Relaxed structures from a DFT study of CH3C(CH2)C(CH3)CH3 adsorbed on Al-terminated RuAl(100)

They can include metastable forms and reference structures, such as a clean host or a free molecule. Learned potentials proposed many of the starting structures, and made any amorphous part.

A slab (Al48C6H11Ru36), relaxed in rev-vdW-DF2 with the first 48 atoms held:
101
Lattice="10.7907 0 0 -4.1503 9.9606 0 0 0 27.5" pbc="T T F"
Al 0 0 6
Al 4.15 0.83 6
Al 8.3 1.66 6
Al 1.66 2.49 6
Al 5.81 3.32 6
Al -0.83 4.15 6
Al 3.32 4.98 6
Al 7.471 5.81 6
Al 0.83 6.64 6
Al 4.98 7.471 6
Al -1.66 8.3 6
Al 2.49 9.131 6
Ru 2.075 0.415 7.496
Ru 6.225 1.245 7.496
Ru -0.415 2.075 7.496
Ru 3.735 2.905 7.496
Ru 7.886 3.735 7.496
Ru 1.245 4.565 7.496
Ru 5.395 5.395 7.496
Ru -1.245 6.225 7.496
Ru 2.905 7.056 7.496
Ru 7.055 7.886 7.496
Ru 0.415 8.716 7.496
Ru 4.565 9.546 7.496
Al 0 0 8.993
Al 4.15 0.83 8.993
Al 8.3 1.66 8.993
Al 1.66 2.49 8.993
Al 5.81 3.32 8.993
Al -0.83 4.15 8.993
Al 3.32 4.98 8.993
Al 7.471 5.81 8.993
Al 0.83 6.64 8.993
Al 4.98 7.471 8.993
Al -1.66 8.3 8.993
Al 2.49 9.131 8.993
Ru 2.075 0.415 10.489
Ru 6.225 1.245 10.489
Ru -0.415 2.075 10.489
Ru 3.735 2.905 10.489
Ru 7.886 3.735 10.489
Ru 1.245 4.565 10.489
Ru 5.395 5.395 10.489
Ru -1.245 6.225 10.489
Ru 2.905 7.056 10.489
Ru 7.055 7.886 10.489
Ru 0.415 8.716 10.489
Ru 4.565 9.546 10.489
Al 0.002 -0.001 11.959
Al 4.151 0.831 11.976
Al 8.298 1.663 11.96
Al 1.667 2.502 11.971
Al 5.807 3.324 11.971
Al -0.821 4.161 11.97
Al 3.321 4.979 11.991
Al 7.47 5.809 11.977
Al 0.827 6.641 11.992
Al 4.971 7.46 11.97
Al -1.653 8.296 11.97
Al 2.484 9.118 11.97
Ru 2.072 0.414 13.515
Ru 6.229 1.243 13.516
Ru -0.417 2.071 13.511
Ru 3.739 2.924 13.548
Ru 7.889 3.732 13.523
Ru 1.263 4.589 13.545
Ru 5.377 5.387 13.548
Ru 2.889 7.032 13.541
Ru 7.053 7.89 13.513
Ru 4.569 9.551 13.508
Ru -1.233 6.233 13.552
Ru 0.414 8.7 13.551
Al 10.789 0 14.792
Al 4.15 0.835 14.783
Al 8.302 1.657 14.794
Al 1.657 2.499 14.763
Al 5.816 3.317 14.799
Al -0.813 4.147 14.76
Al 7.463 5.812 14.781
Al 4.966 7.47 14.762
Al -1.668 8.304 14.795
Al 2.497 9.116 14.761
Al 3.301 4.99 15.015
Al 0.84 6.624 14.985
H 0.474 4.183 17.145
C 3.031 5.078 17.168
H -0.992 5.194 17.291
C 0.856 6.343 17.341
H 2.656 8.418 17.344
H 2.551 4.116 17.381
C 2.265 6.261 17.424
H 4.061 5.113 17.545
H 4.112 7.395 17.508
C 0.055 5.08 17.622
H -0.908 7.575 17.592
H 0.585 8.525 17.569
C 3.052 7.49 17.786
C 0.152 7.572 17.901
H 0.025 4.885 18.712
H 3.005 7.624 18.883
H 0.16 7.563 19.008

A slab (Al48C6H11Ru36), relaxed in rev-vdW-DF2 with the first 48 atoms held:
101
Lattice="10.7907 0 0 -4.1503 9.9606 0 0 0 27.5" pbc="T T F"
Al 0 0 6
Al 4.15 0.83 6
Al 8.3 1.66 6
Al 1.66 2.49 6
Al 5.81 3.32 6
Al -0.83 4.15 6
Al 3.32 4.98 6
Al 7.471 5.81 6
Al 0.83 6.64 6
Al 4.98 7.471 6
Al -1.66 8.3 6
Al 2.49 9.131 6
Ru 2.075 0.415 7.496
Ru 6.225 1.245 7.496
Ru -0.415 2.075 7.496
Ru 3.735 2.905 7.496
Ru 7.886 3.735 7.496
Ru 1.245 4.565 7.496
Ru 5.395 5.395 7.496
Ru -1.245 6.225 7.496
Ru 2.905 7.056 7.496
Ru 7.055 7.886 7.496
Ru 0.415 8.716 7.496
Ru 4.565 9.546 7.496
Al 0 0 8.993
Al 4.15 0.83 8.993
Al 8.3 1.66 8.993
Al 1.66 2.49 8.993
Al 5.81 3.32 8.993
Al -0.83 4.15 8.993
Al 3.32 4.98 8.993
Al 7.471 5.81 8.993
Al 0.83 6.64 8.993
Al 4.98 7.471 8.993
Al -1.66 8.3 8.993
Al 2.49 9.131 8.993
Ru 2.075 0.415 10.489
Ru 6.225 1.245 10.489
Ru -0.415 2.075 10.489
Ru 3.735 2.905 10.489
Ru 7.886 3.735 10.489
Ru 1.245 4.565 10.489
Ru 5.395 5.395 10.489
Ru -1.245 6.225 10.489
Ru 2.905 7.056 10.489
Ru 7.055 7.886 10.489
Ru 0.415 8.716 10.489
Ru 4.565 9.546 10.489
Al 4.155 0.823 11.971
Al 8.295 1.655 11.971
Al 1.659 2.503 11.968
Al 5.812 3.308 11.97
Al -0.827 4.157 11.97
Al 3.315 4.99 11.97
Al 7.481 5.812 11.968
Al 0.832 6.642 11.991
Al 4.97 7.471 11.971
Al -1.649 8.299 11.969
Al 2.489 9.129 11.991
Al 6.627 9.958 11.967
Ru 2.062 0.422 13.512
Ru 6.231 1.223 13.545
Ru -0.418 2.076 13.514
Ru 3.734 2.908 13.52
Ru 7.887 3.735 13.52
Ru 1.239 4.584 13.548
Ru 5.407 5.387 13.519
Ru -1.225 6.229 13.546
Ru 2.885 7.072 13.545
Ru 7.057 7.887 13.514
Ru 0.436 8.703 13.542
Ru 4.544 9.544 13.545
Al 4.144 0.819 14.763
Al 8.301 1.661 14.796
Al 1.656 2.499 14.785
Al 5.813 3.301 14.79
Al -0.831 4.147 14.791
Al 3.326 4.997 14.761
Al 7.484 5.816 14.787
Al 4.974 7.463 14.764
Al -1.648 8.31 14.762
Al 6.625 9.958 14.788
Al 0.847 6.654 14.984
Al 2.479 9.11 15.012
H 3.274 6.275 17.148
C 2.398 8.841 17.169
H 2.252 4.817 17.296
C 1.117 6.674 17.339
H -0.944 8.488 17.345
C 1.211 8.083 17.423
H 3.357 8.354 17.373
H 0.088 9.938 17.502
H 2.372 9.87 17.546
H -0.124 4.918 17.605
C 2.373 5.864 17.625
H -1.068 6.413 17.556
C -0.013 8.879 17.784
C -0.118 5.982 17.901
H 2.566 5.836 18.716
H -0.145 8.838 18.881
H -0.116 6.005 19.008

A slab (Al48C6H11Ru36), relaxed in rev-vdW-DF2 with the first 48 atoms held:
101
Lattice="10.7907 0 0 -4.1503 9.9606 0 0 0 27.5" pbc="T T F"
Al 0 0 6
Al 4.15 0.83 6
Al 8.3 1.66 6
Al 1.66 2.49 6
Al 5.81 3.32 6
Al -0.83 4.15 6
Al 3.32 4.98 6
Al 7.471 5.81 6
Al 0.83 6.64 6
Al 4.98 7.471 6
Al -1.66 8.3 6
Al 2.49 9.131 6
Ru 2.075 0.415 7.496
Ru 6.225 1.245 7.496
Ru -0.415 2.075 7.496
Ru 3.735 2.905 7.496
Ru 7.886 3.735 7.496
Ru 1.245 4.565 7.496
Ru 5.395 5.395 7.496
Ru -1.245 6.225 7.496
Ru 2.905 7.056 7.496
Ru 7.055 7.886 7.496
Ru 0.415 8.716 7.496
Ru 4.565 9.546 7.496
Al 0 0 8.993
Al 4.15 0.83 8.993
Al 8.3 1.66 8.993
Al 1.66 2.49 8.993
Al 5.81 3.32 8.993
Al -0.83 4.15 8.993
Al 3.32 4.98 8.993
Al 7.471 5.81 8.993
Al 0.83 6.64 8.993
Al 4.98 7.471 8.993
Al -1.66 8.3 8.993
Al 2.49 9.131 8.993
Ru 2.075 0.415 10.489
Ru 6.225 1.245 10.489
Ru -0.415 2.075 10.489
Ru 3.735 2.905 10.489
Ru 7.886 3.735 10.489
Ru 1.245 4.565 10.489
Ru 5.395 5.395 10.489
Ru -1.245 6.225 10.489
Ru 2.905 7.056 10.489
Ru 7.055 7.886 10.489
Ru 0.415 8.716 10.489
Ru 4.565 9.546 10.489
Al 10.785 0.01 11.97
Al 4.161 0.832 11.969
Al 8.302 1.661 11.991
Al 1.65 2.491 11.971
Al 5.821 3.318 11.969
Al -0.831 4.148 11.991
Al 3.307 4.978 11.968
Al 7.475 5.804 11.97
Al 0.825 6.635 11.971
Al 4.979 7.483 11.968
Al -1.658 8.289 11.97
Al 2.493 9.137 11.97
Ru 2.087 0.407 13.519
Ru 6.245 1.248 13.546
Ru -0.435 2.092 13.545
Ru 3.737 2.907 13.514
Ru 7.906 3.723 13.541
Ru 1.223 4.564 13.546
Ru 5.381 5.402 13.511
Ru -1.24 6.203 13.544
Ru 2.902 7.056 13.514
Ru 7.054 7.888 13.52
Ru 0.416 8.715 13.52
Ru 4.559 9.564 13.548
Al 0.006 0.017 14.761
Al 4.164 0.835 14.787
Al 1.654 2.483 14.765
Al 5.823 3.33 14.762
Al 3.305 4.978 14.788
Al 7.464 5.799 14.763
Al 0.83 6.641 14.797
Al 4.976 7.479 14.785
Al -1.658 8.282 14.79
Al 2.489 9.127 14.791
Al 8.319 1.673 14.983
Al -0.843 4.131 15.014
H -0.034 1.317 17.146
C -0.937 3.869 17.169
C 8.595 1.689 17.341
H 6.515 3.478 17.341
H 5.602 9.806 17.288
C 8.674 3.098 17.423
H 0.027 3.393 17.383
H 6.415 1.396 17.549
H -0.977 4.899 17.545
H 7.53 4.94 17.501
C 9.861 0.892 17.622
H 3.231 9.877 17.612
C 7.441 3.88 17.782
C 7.369 0.981 17.901
H 10.055 0.86 18.712
H 7.307 3.836 18.88
H 7.364 1.011 19.008
